Relaxed structures from a DFT study of these cases:
- the reaction Sn* + CH3OH(g) → Sn(OCH3)* + H* (on O) at a top Sn atom (originally bonded to 5 O) on bare rutile SnO2(110)
- a top Sn atom (originally bonded to 5 O) carrying 1 OCH3 (the surface has 1 H on its O atoms) on bare rutile SnO2(110)

They can include metastable forms and reference structures, such as a clean host or a free molecule. Learned potentials proposed many of the starting structures, and made any amorphous part.

A slab (CH4O97Sn48), relaxed in r2SCAN+rVV10 with the first 72 atoms held:
150
Lattice="11.7086 0 0 4.0184 10.9974 0 0 0 32.5" pbc="T T F"
O 7.163 0.916 6
O 9.784 2.749 6
O 12.405 4.582 6
O 3.318 6.415 6
O 5.939 8.248 6
O 8.56 10.081 6
Sn 5.852 0 7.164
Sn 8.473 1.833 7.164
Sn 11.095 3.666 7.164
Sn 13.716 5.498 7.164
Sn 4.628 7.331 7.164
Sn 7.25 9.164 7.164
O 9.682 0.104 7.285
O 4.644 1.728 7.286
O 12.303 1.937 7.285
O 7.265 3.561 7.286
O 3.216 3.77 7.285
O 9.886 5.394 7.286
O 5.837 5.603 7.285
O 12.507 7.226 7.286
O 8.458 7.436 7.285
O 3.42 9.059 7.286
O 11.079 9.269 7.285
O 6.041 10.892 7.286
Sn 11.706 0 7.57
Sn 2.619 1.833 7.57
Sn 5.24 3.666 7.57
Sn 7.861 5.498 7.57
Sn 10.482 7.331 7.57
Sn 13.104 9.164 7.57
O 7.163 0.916 8.616
O 9.784 2.749 8.616
O 12.405 4.582 8.616
O 3.318 6.415 8.616
O 5.939 8.248 8.616
O 8.56 10.08 8.616
O 11.706 0 9.556
O 2.619 1.833 9.556
O 5.24 3.666 9.556
O 7.861 5.499 9.556
O 10.482 7.332 9.556
O 13.103 9.165 9.556
Sn 7.163 0.916 10.634
Sn 9.784 2.749 10.634
Sn 12.405 4.582 10.634
Sn 3.317 6.415 10.634
Sn 5.939 8.248 10.634
Sn 8.56 10.081 10.634
O 9.226 0.756 10.745
O 5.099 1.077 10.744
O 11.847 2.589 10.745
O 7.72 2.91 10.744
O 2.76 4.421 10.745
O 10.341 4.743 10.744
O 5.381 6.254 10.745
O 12.962 6.576 10.744
O 8.002 8.087 10.745
O 3.875 8.409 10.744
O 10.623 9.92 10.745
O 6.496 10.242 10.744
Sn 1.308 0.916 10.898
Sn 3.929 2.749 10.898
Sn 6.551 4.582 10.898
Sn 9.172 6.415 10.898
Sn 11.793 8.248 10.898
Sn 14.414 10.081 10.898
O 11.706 0 12.166
O 2.619 1.833 12.166
O 5.24 3.666 12.166
O 7.861 5.498 12.166
O 10.482 7.331 12.166
O 13.104 9.164 12.166
O 7.158 0.916 12.715
O 9.794 2.782 12.723
O 12.395 4.598 12.745
O 3.283 6.416 12.724
O 5.94 8.252 12.715
O 8.558 10.082 12.72
Sn 5.849 0.006 13.987
Sn 8.476 1.839 13.963
Sn 11.107 3.681 14.047
Sn 13.698 5.492 14.049
Sn 4.62 7.331 13.966
Sn 7.244 9.17 13.987
O 9.643 0.166 14.102
O 4.682 1.674 14.145
O 12.267 1.993 14.142
O 7.299 3.506 14.142
O 3.176 3.824 14.142
O 5.791 5.66 14.103
O 8.418 7.498 14.139
O 3.46 9.01 14.142
O 11.034 9.327 14.14
O 6.078 10.838 14.146
Sn 11.702 0.008 14.249
O 9.916 5.355 14.187
Sn 7.846 5.502 14.228
O 12.533 7.185 14.187
Sn 10.475 7.341 14.246
Sn 13.106 9.178 14.227
Sn 2.616 1.838 14.253
Sn 5.234 3.671 14.251
O 7.168 0.904 15.327
O 9.772 2.709 15.309
O 3.357 6.417 15.314
O 5.949 8.238 15.328
O 8.562 10.076 15.331
O 12.413 4.571 15.413
O 7.762 5.549 16.237
O 13.094 9.269 16.236
O 11.696 0.01 16.269
O 2.632 1.814 16.271
O 5.238 3.675 16.27
O 10.424 7.416 16.298
Sn 7.156 0.911 17.311
Sn 9.765 2.749 17.288
Sn 3.321 6.434 17.296
Sn 5.947 8.248 17.312
Sn 8.545 10.101 17.31
O 10.283 4.698 17.364
O 13.018 6.611 17.375
Sn 12.387 4.616 17.499
O 9.168 0.813 17.635
O 5.136 1.026 17.602
O 11.76 2.633 17.578
O 7.738 2.856 17.57
O 2.754 4.518 17.562
O 5.347 6.327 17.641
Sn 9.122 6.373 17.6
Sn 11.85 8.284 17.602
O 3.919 8.374 17.573
O 10.568 9.951 17.65
O 6.529 10.185 17.602
Sn 1.288 0.944 17.708
Sn 3.909 2.781 17.714
Sn 6.529 4.577 17.728
O 7.994 8.148 17.654
Sn 14.427 10.101 17.728
O 0.013 -0.001 18.898
O 2.591 1.868 18.88
O 5.243 3.645 18.898
O 7.886 5.491 18.862
O 10.582 7.194 18.883
O 13.098 9.151 18.861
H 11.118 6.455 19.301
O 12.143 5.07 19.443
H 10.642 3.779 20.133
H 12.317 3.19 20.337
C 11.68 4.077 20.351
H 11.692 4.509 21.354

A slab (CH4O97Sn48), relaxed in r2SCAN+rVV10 with the first 72 atoms held:
150
Lattice="11.7086 0 0 4.0184 10.9974 0 0 0 32.5" pbc="T T F"
O 7.163 0.916 6
O 9.784 2.749 6
O 12.405 4.582 6
O 3.318 6.415 6
O 5.939 8.248 6
O 8.56 10.081 6
Sn 5.852 0 7.164
Sn 8.473 1.833 7.164
Sn 11.095 3.666 7.164
Sn 13.716 5.498 7.164
Sn 4.628 7.331 7.164
Sn 7.25 9.164 7.164
O 9.682 0.104 7.285
O 4.644 1.728 7.286
O 12.303 1.937 7.285
O 7.265 3.561 7.286
O 3.216 3.77 7.285
O 9.886 5.394 7.286
O 5.837 5.603 7.285
O 12.507 7.226 7.286
O 8.458 7.436 7.285
O 3.42 9.059 7.286
O 11.079 9.269 7.285
O 6.041 10.892 7.286
Sn 11.706 0 7.57
Sn 2.619 1.833 7.57
Sn 5.24 3.666 7.57
Sn 7.861 5.498 7.57
Sn 10.482 7.331 7.57
Sn 13.104 9.164 7.57
O 7.163 0.916 8.616
O 9.784 2.749 8.616
O 12.405 4.582 8.616
O 3.318 6.415 8.616
O 5.939 8.248 8.616
O 8.56 10.08 8.616
O 11.706 0 9.556
O 2.619 1.833 9.556
O 5.24 3.666 9.556
O 7.861 5.499 9.556
O 10.482 7.332 9.556
O 13.103 9.165 9.556
Sn 7.163 0.916 10.634
Sn 9.784 2.749 10.634
Sn 12.405 4.582 10.634
Sn 3.317 6.415 10.634
Sn 5.939 8.248 10.634
Sn 8.56 10.081 10.634
O 9.226 0.756 10.745
O 5.099 1.077 10.744
O 11.847 2.589 10.745
O 7.72 2.91 10.744
O 2.76 4.421 10.745
O 10.341 4.743 10.744
O 5.381 6.254 10.745
O 12.962 6.576 10.744
O 8.002 8.087 10.745
O 3.875 8.409 10.744
O 10.623 9.92 10.745
O 6.496 10.242 10.744
Sn 1.308 0.916 10.898
Sn 3.929 2.749 10.898
Sn 6.551 4.582 10.898
Sn 9.172 6.415 10.898
Sn 11.793 8.248 10.898
Sn 14.414 10.081 10.898
O 11.706 0 12.166
O 2.619 1.833 12.166
O 5.24 3.666 12.166
O 7.861 5.498 12.166
O 10.482 7.331 12.166
O 13.104 9.164 12.166
O 7.158 0.916 12.714
O 9.794 2.782 12.722
O 12.395 4.599 12.745
O 3.283 6.416 12.724
O 5.94 8.252 12.715
O 8.558 10.082 12.72
Sn 5.849 0.006 13.987
Sn 8.476 1.839 13.963
Sn 11.108 3.681 14.047
Sn 13.698 5.492 14.05
Sn 4.62 7.331 13.966
Sn 7.244 9.169 13.987
O 9.644 0.166 14.102
O 4.682 1.674 14.145
O 12.267 1.993 14.141
O 7.299 3.506 14.142
O 3.176 3.823 14.142
O 5.791 5.66 14.103
O 8.418 7.498 14.139
O 3.46 9.01 14.142
O 11.034 9.327 14.14
O 6.078 10.837 14.146
Sn 11.703 0.008 14.249
O 9.916 5.355 14.187
Sn 7.846 5.502 14.227
O 12.533 7.185 14.187
Sn 10.475 7.341 14.246
Sn 13.106 9.178 14.227
Sn 2.616 1.838 14.253
Sn 5.234 3.671 14.251
O 7.169 0.904 15.327
O 9.772 2.709 15.309
O 3.357 6.417 15.315
O 5.948 8.238 15.328
O 8.562 10.076 15.331
O 12.413 4.571 15.413
O 7.763 5.549 16.237
O 13.095 9.27 16.236
O 11.696 0.01 16.269
O 2.632 1.814 16.271
O 5.238 3.675 16.27
O 10.424 7.415 16.298
Sn 7.156 0.911 17.311
Sn 9.765 2.748 17.287
Sn 3.32 6.434 17.296
Sn 5.947 8.248 17.313
Sn 8.545 10.101 17.31
O 10.283 4.698 17.367
O 13.017 6.61 17.375
Sn 12.387 4.615 17.501
O 9.169 0.813 17.636
O 5.137 1.026 17.602
O 11.76 2.632 17.579
O 7.739 2.857 17.569
O 2.754 4.518 17.563
O 5.346 6.327 17.641
Sn 9.122 6.373 17.6
Sn 11.85 8.284 17.601
O 3.919 8.374 17.573
O 10.568 9.951 17.65
O 6.529 10.185 17.601
Sn 1.288 0.944 17.707
Sn 3.91 2.781 17.714
Sn 6.529 4.577 17.728
O 7.994 8.149 17.653
Sn 14.427 10.101 17.729
O 2.592 1.868 18.879
O 5.244 3.644 18.898
O 7.884 5.494 18.862
O 10.581 7.196 18.883
O 13.098 9.15 18.861
O 4.032 10.996 18.898
H 11.114 6.46 19.306
O 12.15 5.068 19.445
H 10.69 3.74 20.158
H 12.381 3.196 20.343
C 11.722 4.067 20.362
H 11.737 4.502 21.363

A slab (CH4O97Sn48), relaxed in r2SCAN+rVV10 with the first 72 atoms held:
150
Lattice="11.7086 0 0 4.0184 10.9974 0 0 0 32.5" pbc="T T F"
O 7.163 0.916 6
O 9.784 2.749 6
O 12.405 4.582 6
O 3.318 6.415 6
O 5.939 8.248 6
O 8.56 10.081 6
Sn 5.852 0 7.164
Sn 8.473 1.833 7.164
Sn 11.095 3.666 7.164
Sn 13.716 5.498 7.164
Sn 4.628 7.331 7.164
Sn 7.25 9.164 7.164
O 9.682 0.104 7.285
O 4.644 1.728 7.286
O 12.303 1.937 7.285
O 7.265 3.561 7.286
O 3.216 3.77 7.285
O 9.886 5.394 7.286
O 5.837 5.603 7.285
O 12.507 7.226 7.286
O 8.458 7.436 7.285
O 3.42 9.059 7.286
O 11.079 9.269 7.285
O 6.041 10.892 7.286
Sn 11.706 0 7.57
Sn 2.619 1.833 7.57
Sn 5.24 3.666 7.57
Sn 7.861 5.498 7.57
Sn 10.482 7.331 7.57
Sn 13.104 9.164 7.57
O 7.163 0.916 8.616
O 9.784 2.749 8.616
O 12.405 4.582 8.616
O 3.318 6.415 8.616
O 5.939 8.248 8.616
O 8.56 10.08 8.616
O 11.706 0 9.556
O 2.619 1.833 9.556
O 5.24 3.666 9.556
O 7.861 5.499 9.556
O 10.482 7.332 9.556
O 13.103 9.165 9.556
Sn 7.163 0.916 10.634
Sn 9.784 2.749 10.634
Sn 12.405 4.582 10.634
Sn 3.317 6.415 10.634
Sn 5.939 8.248 10.634
Sn 8.56 10.081 10.634
O 9.226 0.756 10.745
O 5.099 1.077 10.744
O 11.847 2.589 10.745
O 7.72 2.91 10.744
O 2.76 4.421 10.745
O 10.341 4.743 10.744
O 5.381 6.254 10.745
O 12.962 6.576 10.744
O 8.002 8.087 10.745
O 3.875 8.409 10.744
O 10.623 9.92 10.745
O 6.496 10.242 10.744
Sn 1.308 0.916 10.898
Sn 3.929 2.749 10.898
Sn 6.551 4.582 10.898
Sn 9.172 6.415 10.898
Sn 11.793 8.248 10.898
Sn 14.414 10.081 10.898
O 11.706 0 12.166
O 2.619 1.833 12.166
O 5.24 3.666 12.166
O 7.861 5.498 12.166
O 10.482 7.331 12.166
O 13.104 9.164 12.166
O 7.169 0.905 12.712
O 9.814 2.757 12.725
O 3.285 6.407 12.723
O 5.933 8.258 12.713
O 8.568 10.072 12.72
O 12.4 4.593 12.751
Sn 5.853 0.001 13.985
Sn 8.482 1.84 13.96
Sn 4.621 7.325 13.958
Sn 7.248 9.163 13.988
O 4.687 1.669 14.129
O 12.272 1.99 14.15
O 7.304 3.504 14.124
Sn 11.114 3.679 14.063
O 9.915 5.34 14.146
Sn 13.697 5.484 14.06
O 5.796 5.658 14.125
O 8.41 7.492 14.124
O 6.086 10.835 14.122
Sn 0.006 0.004 14.224
O 9.644 0.153 14.155
Sn 5.243 3.664 14.249
O 3.183 3.821 14.154
Sn 7.855 5.496 14.249
O 12.543 7.188 14.184
Sn 10.473 7.326 14.226
O 3.45 9.007 14.154
Sn 13.104 9.168 14.245
O 11.047 9.327 14.159
Sn 2.624 1.834 14.256
O 7.167 0.917 15.315
O 9.759 2.722 15.316
O 3.345 6.439 15.307
O 5.928 8.25 15.322
O 8.564 10.077 15.332
O 12.401 4.591 15.436
O 10.419 7.348 16.232
O 4.063 10.973 16.234
O 2.656 1.787 16.27
O 5.281 3.635 16.265
O 7.819 5.515 16.266
O 13.091 9.212 16.316
Sn 7.153 0.918 17.294
Sn 9.782 2.738 17.298
Sn 3.339 6.401 17.282
Sn 5.942 8.252 17.306
Sn 8.561 10.074 17.316
O 11.773 2.578 17.496
O 2.782 4.49 17.459
O 10.309 4.671 17.482
O 13.054 6.614 17.484
O 9.179 0.774 17.598
O 5.142 1.004 17.621
O 7.763 2.834 17.615
Sn 12.406 4.589 17.557
O 5.354 6.327 17.608
O 7.97 8.139 17.61
Sn 11.747 8.189 17.587
O 3.899 8.362 17.62
O 10.611 9.958 17.597
Sn 14.474 10.12 17.604
O 6.532 10.183 17.613
Sn 1.315 0.939 17.719
Sn 3.924 2.769 17.713
Sn 6.55 4.573 17.72
Sn 9.156 6.377 17.711
O 10.507 7.314 18.844
O 2.625 1.838 18.885
O 5.249 3.654 18.887
O 7.847 5.496 18.899
O 13.063 9.216 18.89
O 15.717 10.973 18.869
O 12.527 4.681 19.514
H 13.298 8.854 19.75
H 11.227 3.153 20.117
C 11.488 4.2 20.339
H 10.586 4.82 20.275
H 11.848 4.223 21.37
